Relaxed crystal structures

Ca3La2Pb3 (P63/mcm), relaxed in r2SCAN+rVV10:
{"group": "P6_3/mcm", "cell": {"a": 9.282, "c": 7.399}, "sites": [["La", "4d", "1/3", "2/3", 0], ["Ca", "6g", 0.2655, 0, 0.25], ["Pb", "6g", 0.6166, 0, 0.25]]}

Sr2Ca3Pb3 (P63/mcm), relaxed in r2SCAN+rVV10:
{"group": "P6_3/mcm", "cell": {"a": 9.556, "c": 7.184}, "sites": [["Sr", "4d", "1/3", "2/3", 0], ["Ca", "6g", 0.2717, 0, 0.25], ["Pb", "6g", 0.621, 0, 0.25]]}

Na2Ca3Bi3 (P63/mcm), relaxed in PBE:
{"group": "P6_3/mcm", "cell": {"a": 9.575, "c": 6.677}, "sites": [["Na", "4d", "1/3", "2/3", 0], ["Ca", "6g", 0.2951, 0, 0.25], ["Bi", "6g", 0.6361, 0, 0.25]]}

K2Ca3Bi3 (P63/mcm), relaxed in PBE:
{"group": "P6_3/mcm", "cell": {"a": 9.947, "c": 6.864}, "sites": [["K", "4d", "1/3", "2/3", 0], ["Ca", "6g", 0.2927, 0, 0.25], ["Bi", "6g", 0.6465, 0, 0.25]]}

Ca3La2Sn3 (P63/mcm), relaxed in r2SCAN+rVV10:
{"group": "P6_3/mcm", "cell": {"a": 9.225, "c": 7.339}, "sites": [["La", "4d", "1/3", "2/3", 0], ["Ca", "6g", 0.2671, 0, 0.25], ["Sn", "6g", 0.6168, 0, 0.25]]}

Ca5Pb3 (P63/mcm), relaxed in PBE:
{"group": "P6_3/mcm", "cell": {"a": 9.487, "c": 6.91}, "sites": [["Ca", "4d", "1/3", "2/3", 0], ["Ca", "6g", 0.2682, 0, 0.25], ["Pb", "6g", 0.6141, 0, 0.25]]}

Ca3Gd2Pb3 (P63/mcm), relaxed in r2SCAN+rVV10:
{"group": "P6_3/mcm", "cell": {"a": 9.184, "c": 6.959}, "sites": [["Gd", "4d", "1/3", "2/3", 0], ["Ca", "6g", 0.2677, 0, 0.25], ["Pb", "6g", 0.6156, 0, 0.25]]}

Ca3Pu2Pb3 (P63/mcm), relaxed in r2SCAN+rVV10:
{"group": "P6_3/mcm", "cell": {"a": 9.4, "c": 6.569}, "sites": [["Pu", "4d", "1/3", "2/3", 0], ["Ca", "6g", 0.2666, 0, 0.25], ["Pb", "6g", 0.6182, 0, 0.25]]}

Ca3La2Tl3 (P63/mcm), relaxed in PBE:
{"group": "P6_3/mcm", "cell": {"a": 9.611, "c": 6.854}, "sites": [["La", "4d", "1/3", "2/3", 0], ["Ca", "6g", 0.2515, 0, 0.25], ["Tl", "6g", 0.6078, 0, 0.25]]}

Ca3La2Pb3 (P63/mcm), relaxed in PBE:
{"group": "P6_3/mcm", "cell": {"a": 9.383, "c": 7.417}, "sites": [["La", "4d", "1/3", "2/3", 0], ["Ca", "6g", 0.2629, 0, 0.25], ["Pb", "6g", 0.6143, 0, 0.25]]}

Ca5Sn3 (P63/mcm), relaxed in r2SCAN+rVV10:
{"group": "P6_3/mcm", "cell": {"a": 9.314, "c": 6.78}, "sites": [["Ca", "4d", "1/3", "2/3", 0], ["Ca", "6g", 0.2721, 0, 0.25], ["Sn", "6g", 0.6162, 0, 0.25]]}

Ca3Ac2Sn3 (P63/mcm), relaxed in r2SCAN+rVV10:
{"group": "P6_3/mcm", "cell": {"a": 9.329, "c": 7.689}, "sites": [["Ac", "4d", "1/3", "2/3", 0], ["Ca", "6g", 0.2664, 0, 0.25], ["Sn", "6g", 0.6196, 0, 0.25]]}
